Relaxed surfaces of Ag3PTe4 (Pmn21)

Miller indices refer to the conventional cell with roughly a = 8.8 Å, b = 7.7 Å, c = 7.3 Å. A slab's termination, or an adsorbate's site, needn't be the most stable one. Unless it was free, the lattice is the bulk crystal's, which may come from another functional.

A (102) slab (24 Ag, 8 P and 32 Te atoms), relaxed in r2SCAN+rVV10 with the first 22 atoms held:
64
Lattice="7.5831 0 0 0 18.7574 0 0 0 27.658" pbc="T T F"
Ag 1.133 13.371 11.847
P 6.211 3.915 12.032
Te 4.965 6.082 12.107
Te 2.618 15.71 12.211
Te 1.467 8.343 12.658
Te 6.694 17.67 12.781
Ag 2.315 5.718 12.956
Ag 5.268 15.36 13.066
Ag 6.45 7.983 13.517
P 1.372 17.284 13.702
Te 2.618 0.694 13.777
Te 4.965 10.321 13.881
Te 6.116 2.954 14.328
Te 0.889 12.281 14.451
Ag 5.268 0.33 14.626
Ag 2.315 9.972 14.737
Ag 1.133 2.594 15.187
P 6.211 11.896 15.372
Te 4.965 14.063 15.447
Te 2.618 4.933 15.551
Te 1.467 16.323 15.998
Te 6.694 6.893 16.121
Te 6.184 6.218 7.13
Te 4.598 13.762 7.444
Te 0.525 15.612 8.055
Te 1.562 0.661 8.65
Ag 5.499 4.24 8.713
Te 2.558 7.737 8.805
Ag 2.252 13.747 8.943
P 5.862 15.089 8.995
Ag 0.435 5.859 9.107
Te 4.898 17.371 9.214
Te 6.712 9.595 9.388
Ag 5.238 7.117 9.548
Ag 2.139 17.126 9.913
Ag 7.029 0.231 10.322
P 1.372 9.267 10.334
Te 4.976 2.347 10.515
Te 2.645 11.458 10.454
Te 6.067 13.692 11.089
Ag 2.132 1.391 11.168
Te 0.983 4.1 11.176
Ag 5.304 10.999 11.213
Ag 2.264 13.639 16.416
Ag 5.292 4.524 16.537
P 1.432 6.589 17.029
Ag 6.511 15.843 16.985
Te 4.887 18.126 17.117
Te 2.605 8.797 17.19
Ag 5.305 8.762 17.366
Te 0.691 1.154 17.624
Ag 1.243 11.076 17.834
Te 6.113 11.299 17.803
Ag 2.341 17.834 18.312
Ag 2.002 3.232 18.67
Ag 5.237 13.9 18.687
P 6.107 0.718 18.822
Te 4.812 2.901 18.767
Ag 6.979 4.393 18.936
Te 2.628 13.028 19.075
Te 1.567 5.858 19.388
Te 6.915 15.731 19.765
Te 2.965 16.467 20.551
P 1.375 14.599 20.681

A (102) slab (24 Ag, 8 P and 32 Te atoms), relaxed in r2SCAN+rVV10 with the first 22 atoms held:
64
Lattice="7.5831 0 0 0 18.7574 0 0 0 27.658" pbc="T T F"
Ag 1.133 13.371 11.847
P 6.211 3.915 12.032
Te 4.965 6.082 12.107
Te 2.618 15.71 12.211
Te 1.467 8.343 12.658
Te 6.694 17.67 12.781
Ag 2.315 5.718 12.956
Ag 5.268 15.36 13.066
Ag 6.45 7.983 13.517
P 1.372 17.284 13.702
Te 2.618 0.694 13.777
Te 4.965 10.321 13.881
Te 6.116 2.954 14.328
Te 0.889 12.281 14.451
Ag 5.268 0.33 14.626
Ag 2.315 9.972 14.737
Ag 1.133 2.594 15.187
P 6.211 11.896 15.372
Te 4.965 14.063 15.447
Te 2.618 4.933 15.551
Te 1.467 16.323 15.998
Te 6.694 6.893 16.121
Te 6.2 6.236 7.135
Te 4.605 13.781 7.439
Te 0.55 15.58 8.035
Te 1.551 0.659 8.653
Ag 5.502 4.269 8.736
Te 2.573 7.741 8.806
Ag 2.273 13.731 8.954
P 5.89 15.093 8.99
Ag 0.457 5.844 9.102
Te 4.905 17.363 9.198
Te 6.711 9.596 9.382
Ag 5.26 7.13 9.561
Ag 2.144 17.108 9.893
Ag 6.993 0.241 10.302
P 1.378 9.26 10.327
Te 4.956 2.36 10.52
Te 2.65 11.448 10.467
Te 6.072 13.694 11.086
Ag 2.11 1.372 11.174
Te 0.985 4.097 11.18
Ag 5.315 10.997 11.218
Ag 2.273 13.648 16.388
Ag 5.284 4.525 16.523
Ag 6.462 15.82 16.916
P 1.45 6.599 17.017
Te 4.876 18.129 17.147
Te 2.739 8.741 17.153
Ag 5.502 8.868 17.402
Ag 1.287 11.007 17.584
Te 0.728 1.108 17.65
Te 6.163 11.418 17.828
Ag 2.322 17.715 18.414
Ag 1.992 3.244 18.63
P 6.122 0.728 18.836
Te 4.82 2.906 18.762
Ag 6.971 4.419 18.915
Te 2.701 12.914 19.005
Ag 4.955 14.548 19.059
Te 1.571 5.86 19.377
Te 7.272 15.901 19.612
Te 3.187 16.197 20.537
P 1.428 14.419 20.641

A (012) slab (24 Ag, 8 P and 32 Te atoms), relaxed in r2SCAN+rVV10 with the first 24 atoms held:
64
Lattice="8.6513 0 0 0 16.8068 0 0 0 26.9239" pbc="T T F"
Te 4.326 16.166 10.943
Te 0 15.702 11.312
Ag 2.02 0.679 11.741
Ag 6.631 0.679 11.741
Ag 0 7.862 11.928
P 4.326 8.165 12.006
Te 4.326 5.694 12.079
Te 0 5.115 12.208
Ag 4.326 14.221 12.904
Te 2.028 12.637 13.032
Te 6.623 12.637 13.032
P 0 14.092 13.188
Ag 2.306 4.905 13.736
Ag 6.346 4.905 13.736
Te 2.298 2.115 14.044
Te 6.354 2.115 14.044
Te 4.326 9.323 14.211
Te 0 8.859 14.58
Ag 2.02 10.643 15.009
Ag 6.631 10.643 15.009
Ag 0 1.019 15.196
P 4.326 1.322 15.273
Te 4.326 15.658 15.347
Te 0 15.079 15.475
Te 4.326 5.85 7.07
Te 2.299 14.977 7.537
Te 6.353 14.977 7.537
Te 0 5.977 8.189
Te 0 11.222 8.429
Ag 1.504 0.401 8.746
Ag 7.147 0.401 8.746
Ag 2.64 7.023 8.78
Ag 6.011 7.023 8.78
P 4.326 14.578 8.937
Ag 0 13.961 9.034
Ag 4.326 4.636 9.488
Te 4.326 12.201 9.481
Te 2.065 2.811 9.762
Te 6.586 2.811 9.762
P 0 4.219 9.884
Ag 1.609 11.844 10.464
Ag 7.043 11.844 10.464
Te 2.285 8.929 10.705
Te 6.367 8.929 10.705
Te 2.119 5.969 16.257
Te 6.532 5.969 16.257
P 0 7.33 16.547
Ag 4.326 7.752 16.481
Ag 2.324 15.013 17.089
Ag 6.328 15.013 17.089
Te 2.454 12.166 17.222
Te 6.198 12.166 17.222
Ag 1.927 3.619 17.497
Ag 6.724 3.619 17.497
Ag 0 10.919 17.505
Te 4.326 2.242 17.589
Te 0 1.802 17.879
Te 0 8.426 18.683
P 4.326 11.416 18.793
Ag 4.326 16.487 18.775
Te 4.326 8.985 18.882
Te 1.854 15.561 19.708
Te 6.797 15.561 19.708
P 0 0.451 19.983

A (121) slab (24 Ag, 8 P and 32 Te atoms), relaxed in r2SCAN+rVV10 with the first 23 atoms held:
64
Lattice="11.2829 0 0 1.9842 13.4488 0 0 0 26.8867" pbc="T T F"
Te 3.122 8.241 11.524
P 4.184 10.505 11.561
Ag 8.176 9.002 11.676
Te 5.24 4.481 11.799
Te 9.475 2.285 12.393
P 3.192 3.19 12.426
Ag 10.282 4.891 12.447
Te 2.586 12.028 12.716
Ag 7.63 12.806 12.843
Te 6.232 10.391 12.993
Ag 11.274 11.143 13.139
Te 1.594 4.82 13.424
Te 8.763 6.918 13.463
Te 3.833 1.282 13.862
Ag 6.638 5.221 14.103
Ag 2.535 7.336 14.116
P 8.834 1.642 14.693
Te 9.756 12.827 14.656
Ag 1.543 0.139 14.808
Te 11.874 9.068 14.931
Te 4.826 6.872 15.525
P 9.826 7.776 15.558
Ag 5.633 9.478 15.578
Te 8.509 11.02 7.241
Te 5.221 4.992 7.309
Te 7.658 3.954 8.147
Te 11.489 13.44 8.365
P 8.77 6.225 8.467
Ag 3.692 3.639 8.971
Ag 7.15 9.465 8.994
Ag 2.17 11.769 8.968
P 9.587 12.028 9.132
Te 4.725 11.062 9.216
Te 10.817 5.496 9.699
Ag 4.414 6.387 9.719
Ag 3.582 0.133 9.951
Te 7.14 7.013 10.201
Te 6.248 0.317 10.346
Ag 11.972 7.889 10.262
Te 1.966 2.256 10.448
Te 10.452 10.223 10.694
Ag 7.281 2.929 10.758
Ag 10.481 0.121 10.962
Te 7.121 3.086 15.797
Ag 0.982 4.13 16.034
Te 10.911 1.509 16.264
Ag 4.511 2.137 16.421
Te 8.35 9.728 16.38
Te 3.942 11.396 16.453
Te 10.524 6.066 17.215
Ag 10.018 11.909 17.227
Ag 7.942 5.196 17.298
Ag 1.654 10.184 17.252
Te 7.11 13.053 17.478
P 4.04 6.081 17.811
Ag 6.89 8.035 17.829
Te 2.939 3.764 17.949
Ag 12.517 12.915 18.098
Ag 11.549 8.22 18.596
P 5.005 12.269 18.558
Te 1.596 0.852 18.909
Te 2.988 7.972 18.969
Te 6.104 5.874 19.187
Te 11.209 10.911 19.414

A (122) slab (30 Ag, 10 P and 40 Te atoms), relaxed in r2SCAN+rVV10 with the first 29 atoms held:
80
Lattice="10.4862 0 0 5.0026 18.078 0 0 0 26.711" pbc="T T F"
Te 7.417 10.903 11.134
Te 11.204 15.446 11.056
Ag 4.188 1.745 11.525
Ag 5.588 12.88 11.576
Te 9.793 3.813 11.693
Ag 8.327 6.191 11.77
Te 7.091 15.187 11.913
Te 3.505 8.243 11.992
Ag 11.437 12.985 12.213
Te 6.711 1.42 12.599
P 3.876 5.892 12.759
Ag 5.588 17.293 12.912
Te 9.793 8.212 13.025
P 8.362 10.241 13.32
Te 3.505 12.641 13.323
Ag 11.437 16.852 13.383
Te 2.414 1.105 13.64
Te 6.201 5.648 13.562
Ag 4.188 10.026 14.032
Ag 11.071 3.082 14.083
Te 9.793 12.094 14.2
Ag 8.327 14.471 14.276
Te 2.088 5.389 14.419
Te 13.992 16.523 14.498
Ag 6.434 3.188 14.719
Te 6.711 9.701 15.106
P 14.362 14.172 15.265
Ag 11.071 7.495 15.419
Te 9.793 16.492 15.531
Te 2.529 3.181 7.555
Te 5.036 10.432 7.942
P 9.573 5.8 8.171
P 13.529 11.935 8.254
Te 8.93 14.106 8.272
Te 11.58 7.081 8.491
Te 7.543 2.594 8.557
Ag 6.791 12.491 8.555
Ag 4.866 2.447 8.713
Ag 1.141 1.501 9.045
Te 7.71 7.064 9.207
Te 4.363 13.852 9.179
Te 8.53 18.051 9.305
Ag 11.396 4.445 9.537
Ag 6.12 4.894 9.584
Ag 13.457 16.08 9.705
Ag 9.717 12.015 9.949
P 8.853 15.702 10.191
Ag 5.456 9.059 10.306
Te 12.297 11.081 10.317
Te 9.902 0.11 10.517
Te 3.576 4.41 10.668
P 8.318 2.008 10.802
Ag 11.343 8.501 10.791
Te 8.999 2.683 15.729
P 3.338 0.477 15.836
Ag 6.546 7.066 15.89
Te 6.17 13.653 16.042
Te 12.957 9.372 16.066
Ag 10.623 10.684 16.558
Ag 9.353 0.072 16.749
Te 4.774 2.337 16.74
Te 12.006 13.878 16.828
Ag 3.003 4.635 16.974
Te 9.067 6.64 17.118
Ag 11.782 16.618 17.397
Ag 6.093 11.244 17.478
Ag 7.65 15.455 17.492
Te 6.638 18 17.522
P 9.269 4.211 17.671
Ag 13.206 11.715 17.843
Te 4.88 6.453 17.957
Ag 6.815 1.217 18.182
P 3.177 8.237 18.223
Ag 11.736 6.689 18.294
Te 8.768 11.234 18.476
Te 9.577 13.84 18.622
Te 11.464 3.961 18.787
Te 7.331 3.793 19.095
Te 4.357 10.157 19.321
Te 13.426 17.48 19.273

A (203) slab (30 Ag, 10 P and 40 Te atoms), relaxed in r2SCAN+rVV10 with the first 30 atoms held:
80
Lattice="7.5831 0 0 0 29.7228 0 0 0 24.8093" pbc="T T F"
Ag 1.133 5.545 10.792
Te 1.467 0.457 11.032
P 1.372 20.309 10.967
Ag 2.315 27.539 11.034
Te 0.889 15.254 11.149
Ag 2.315 12.927 11.173
Te 2.618 22.454 11.285
Te 2.618 7.828 11.416
Ag 6.45 0.003 11.846
P 6.211 14.767 12.021
Ag 5.268 21.996 12.088
Te 6.116 24.638 12.086
Ag 5.268 7.385 12.227
Te 6.694 9.712 12.203
Te 4.965 16.912 12.339
Te 4.965 2.286 12.47
Ag 1.133 24.184 12.9
P 1.372 9.225 13.075
Ag 2.315 16.454 13.142
Te 1.467 19.096 13.14
Ag 2.315 1.842 13.281
Te 0.889 4.169 13.257
Te 2.618 11.37 13.393
Te 2.618 26.466 13.524
Ag 6.45 18.642 13.954
P 6.211 3.683 14.129
Ag 5.268 10.912 14.196
Te 6.116 13.554 14.195
Ag 5.268 26.023 14.335
Te 6.694 28.35 14.311
Te 5.9 17.365 7.218
Te 2.812 0.418 7.309
Te 7.024 2.296 7.852
Te 4.885 24.798 8.192
P 6.734 7.731 8.318
Te 5.401 9.694 8.405
Te 1.796 12.074 8.549
Ag 5.248 0.458 8.601
Ag 5.466 15.179 8.579
P 1.634 1.783 8.902
Te 0.762 26.556 8.915
Te 2.745 3.985 9.175
Ag 0.218 17.11 9.156
Te 2.413 18.96 9.169
Ag 5.956 22.625 9.274
Ag 2.47 24.62 9.602
Ag 2.861 9.913 9.688
Ag 4.886 17.816 9.715
Ag 5.352 3.209 9.831
P 6.173 25.986 9.925
Te 6.087 6.071 9.966
Ag 7.254 11.28 9.983
Te 5.047 13.269 10.349
Te 6.542 20.268 10.302
Te 4.898 28.086 10.316
Te 5.03 5.907 14.52
Te 5.114 21.001 14.622
Ag 2.351 5.868 14.67
P 1.387 27.778 15.245
Ag 6.213 8.289 15.275
Ag 0.997 12.775 15.259
Ag 2.482 20.608 15.308
Te 0.868 22.759 15.289
Te 1.423 8.302 15.394
Te 2.798 0.156 15.473
Ag 5.292 15.815 15.533
Te 2.57 15.111 15.57
Ag 5.596 0.464 15.87
Ag 0.697 1.615 16.036
Te 6.093 3.016 16.543
P 6.296 22.257 16.473
Ag 2.569 24.467 16.565
Ag 2.269 10.702 16.682
P 1.559 17.026 16.735
Te 6.816 17.716 16.666
Te 5.257 24.515 16.651
Te 5.152 10.224 16.888
Te 3.148 18.715 17.176
Te 1.18 26.697 17.369
Te 7.417 11.813 17.608

A (001) slab (12 Ag, 4 P and 16 Te atoms), relaxed in r2SCAN+rVV10 with the first 16 atoms held:
32
Lattice="7.5831 0 0 0 8.6513 0 0 0 26.5528" pbc="T T F"
Te 6.116 4.326 10.821
Te 6.694 0 10.955
Te 2.618 2.028 11.186
Te 2.618 6.623 11.186
Ag 1.133 4.326 11.753
P 1.372 0 11.953
Ag 5.268 2.02 12.11
Ag 5.268 6.631 12.11
Te 1.467 0 14.443
Te 0.889 4.326 14.576
Te 4.965 2.298 14.807
Te 4.965 6.354 14.807
Ag 6.45 0 15.374
P 6.211 4.326 15.575
Ag 2.315 2.306 15.731
Ag 2.315 6.346 15.731
Te 1.419 0 6.886
Te 5.06 2.301 7.436
Te 5.06 6.35 7.436
Te 0.99 4.326 7.471
Ag 6.543 0 8.079
P 6.225 4.326 8.324
Ag 2.375 2.03 8.397
Ag 2.375 6.621 8.397
Te 6.963 0 18.118
Te 6.129 4.326 18.091
Te 2.552 1.977 18.492
Ag 1.214 4.326 18.474
Te 2.552 6.674 18.492
Ag 5.173 1.832 18.711
Ag 5.173 6.82 18.711
P 1.394 0 19.541
